Relaxed structures: Ca3Ga3Si2SbO14

Biaxial strain was applied to Ca3Ga3Si2SbO14 in the (0001) plane. Positive strain is tensile. The atoms and the rest of the lattice relaxed, so that the only stress is the imposed one.

Ca3Ga3Si2SbO14 (P321), relaxed in PBEsol (VASP):
{"group": "P321", "cell": {"a": 8.086, "c": 5.003}, "sites": [["Ca", "3e", 0, 0.4277, 0], ["Ga", "3f", 0, 0.7484, 0.5], ["O", "2d", "1/3", "2/3", 0.7734], ["O", "6g", 0.0828, 0.2265, 0.7647], ["O", "6g", 0.1546, 0.6793, 0.3106], ["Sb", "1a", 0, 0, 0], ["Si", "2d", "1/3", "2/3", 0.4516]]}

Ca3Ga3Si2SbO14 (P321), relaxed in r2SCAN (VASP):
{"group": "P321", "cell": {"a": 8.108, "c": 5.008}, "sites": [["Ca", "3e", 0, 0.4273, 0], ["Ga", "3f", 0, 0.7478, 0.5], ["O", "2d", "1/3", "2/3", 0.7712], ["O", "6g", 0.0846, 0.2251, 0.7663], ["O", "6g", 0.1565, 0.6808, 0.3133], ["Sb", "1a", 0, 0, 0], ["Si", "2d", "1/3", "2/3", 0.4515]]}

Ca3Ga3Si2SbO14 (P321), -1.5% biaxial strain in the (0001) plane, relaxed in HSE06 (VASP):
{"group": "P321", "cell": {"a": 8.008, "c": 5.05}, "sites": [["Ca", "3e", 0, 0.4292, 0], ["Ga", "3f", 0, 0.7496, 0.5], ["O", "2d", "1/3", "2/3", 0.7677], ["O", "6g", 0.0835, 0.2252, 0.7656], ["O", "6g", 0.1553, 0.6806, 0.3135], ["Sb", "1a", 0, 0, 0], ["Si", "2d", "1/3", "2/3", 0.4515]]}

Ca3Ga3Si2SbO14 (P321), -1.5% biaxial strain in the (0001) plane, relaxed in PBEsol (VASP):
{"group": "P321", "cell": {"a": 7.964, "c": 5.057}, "sites": [["Ca", "3e", 0, 0.4314, 0], ["Ga", "3f", 0, 0.7522, 0.5], ["O", "2d", "1/3", "2/3", 0.7705], ["O", "6g", 0.0794, 0.2269, 0.7636], ["O", "6g", 0.1538, 0.6806, 0.31], ["Sb", "1a", 0, 0, 0], ["Si", "2d", "1/3", "2/3", 0.4519]]}

Ca3Ga3Si2SbO14 (P321), -1.5% biaxial strain in the (0001) plane, relaxed in r2SCAN (VASP):
{"group": "P321", "cell": {"a": 7.987, "c": 5.061}, "sites": [["Ca", "3e", 0, 0.4309, 0], ["Ga", "3f", 0, 0.7513, 0.5], ["O", "2d", "1/3", "2/3", 0.7679], ["O", "6g", 0.0815, 0.2256, 0.7653], ["O", "6g", 0.1558, 0.6822, 0.3124], ["Sb", "1a", 0, 0, 0], ["Si", "2d", "1/3", "2/3", 0.4515]]}

Ca3Ga3Si2SbO14 (P321), +1.5% biaxial strain in the (0001) plane, relaxed in HSE06 (VASP):
{"group": "P321", "cell": {"a": 8.252, "c": 4.944}, "sites": [["Ca", "3e", 0, 0.4216, 0], ["Ga", "3f", 0, 0.7419, 0.5], ["O", "2d", "1/3", "2/3", 0.7746], ["O", "6g", 0.09, 0.2241, 0.7675], ["O", "6g", 0.156, 0.6763, 0.3159], ["Sb", "1a", 0, 0, 0], ["Si", "2d", "1/3", "2/3", 0.4519]]}

Ca3Ga3Si2SbO14 (P321), +1.5% biaxial strain in the (0001) plane, relaxed in PBEsol (VASP):
{"group": "P321", "cell": {"a": 8.207, "c": 4.948}, "sites": [["Ca", "3e", 0, 0.4239, 0], ["Ga", "3f", 0, 0.7443, 0.5], ["O", "2d", "1/3", "2/3", 0.7768], ["O", "6g", 0.0864, 0.2261, 0.7658], ["O", "6g", 0.1549, 0.6771, 0.3115], ["Sb", "1a", 0, 0, 0], ["Si", "2d", "1/3", "2/3", 0.4516]]}

Ca3Ga3Si2SbO14 (P321), +1.5% biaxial strain in the (0001) plane, relaxed in r2SCAN (VASP):
{"group": "P321", "cell": {"a": 8.23, "c": 4.953}, "sites": [["Ca", "3e", 0, 0.4234, 0], ["Ga", "3f", 0, 0.7438, 0.5], ["O", "2d", "1/3", "2/3", 0.7746], ["O", "6g", 0.0878, 0.2246, 0.7673], ["O", "6g", 0.1568, 0.6786, 0.3143], ["Sb", "1a", 0, 0, 0], ["Si", "2d", "1/3", "2/3", 0.4516]]}

Ca3Ga3Si2SbO14 (P321), +3% biaxial strain in the (0001) plane, relaxed in HSE06 (VASP):
{"group": "P321", "cell": {"a": 8.374, "c": 4.889}, "sites": [["Ca", "3e", 0, 0.4179, 0], ["Ga", "3f", 0, 0.7379, 0.5], ["O", "2d", "1/3", "2/3", 0.7786], ["O", "6g", 0.0931, 0.2236, 0.7684], ["O", "6g", 0.156, 0.6735, 0.3175], ["Sb", "1a", 0, 0, 0], ["Si", "2d", "1/3", "2/3", 0.4524]]}

Ca3Ga3Si2SbO14 (P321), +3% biaxial strain in the (0001) plane, relaxed in PBEsol (VASP):
{"group": "P321", "cell": {"a": 8.328, "c": 4.891}, "sites": [["Ca", "3e", 0, 0.42, 0], ["Ga", "3f", 0, 0.7401, 0.5], ["O", "2d", "1/3", "2/3", 0.7805], ["O", "6g", 0.0898, 0.2258, 0.7669], ["O", "6g", 0.155, 0.6743, 0.3125], ["Sb", "1a", 0, 0, 0], ["Si", "2d", "1/3", "2/3", 0.4517]]}

Ca3Ga3Si2SbO14 (P321), +3% biaxial strain in the (0001) plane, relaxed in r2SCAN (VASP):
{"group": "P321", "cell": {"a": 8.351, "c": 4.898}, "sites": [["Ca", "3e", 0, 0.4195, 0], ["Ga", "3f", 0, 0.7396, 0.5], ["O", "2d", "1/3", "2/3", 0.7784], ["O", "6g", 0.0911, 0.2241, 0.7682], ["O", "6g", 0.1568, 0.6759, 0.3155], ["Sb", "1a", 0, 0, 0], ["Si", "2d", "1/3", "2/3", 0.4518]]}

Ca3Ga3Si2SbO14 (P321), +3% biaxial strain in the (0001) plane, other dimensions held, relaxed in HSE06 (VASP):
{"group": "P321", "cell": {"a": 8.374, "c": 4.998}, "sites": [["Ca", "3e", 0, 0.4192, 0], ["Ga", "3f", 0, 0.7397, 0.5], ["O", "2d", "1/3", "2/3", 0.7746], ["O", "6g", 0.0937, 0.2229, 0.7692], ["O", "6g", 0.1564, 0.6745, 0.3214], ["Sb", "1a", 0, 0, 0], ["Si", "2d", "1/3", "2/3", 0.4547]]}

Ca3Ga3Si2SbO14 (P321), +3% biaxial strain in the (0001) plane, other dimensions held, relaxed in PBEsol (VASP):
{"group": "P321", "cell": {"a": 8.328, "c": 5.003}, "sites": [["Ca", "3e", 0, 0.4214, 0], ["Ga", "3f", 0, 0.7419, 0.5], ["O", "2d", "1/3", "2/3", 0.7763], ["O", "6g", 0.0903, 0.2252, 0.7677], ["O", "6g", 0.1551, 0.6748, 0.3166], ["Sb", "1a", 0, 0, 0], ["Si", "2d", "1/3", "2/3", 0.454]]}

Ca3Ga3Si2SbO14 (P321), +3% biaxial strain in the (0001) plane, other dimensions held, relaxed in r2SCAN (VASP):
{"group": "P321", "cell": {"a": 8.351, "c": 5.009}, "sites": [["Ca", "3e", 0, 0.4209, 0], ["Ga", "3f", 0, 0.7413, 0.5], ["O", "2d", "1/3", "2/3", 0.7744], ["O", "6g", 0.0918, 0.2236, 0.7691], ["O", "6g", 0.157, 0.6764, 0.3195], ["Sb", "1a", 0, 0, 0], ["Si", "2d", "1/3", "2/3", 0.4542]]}
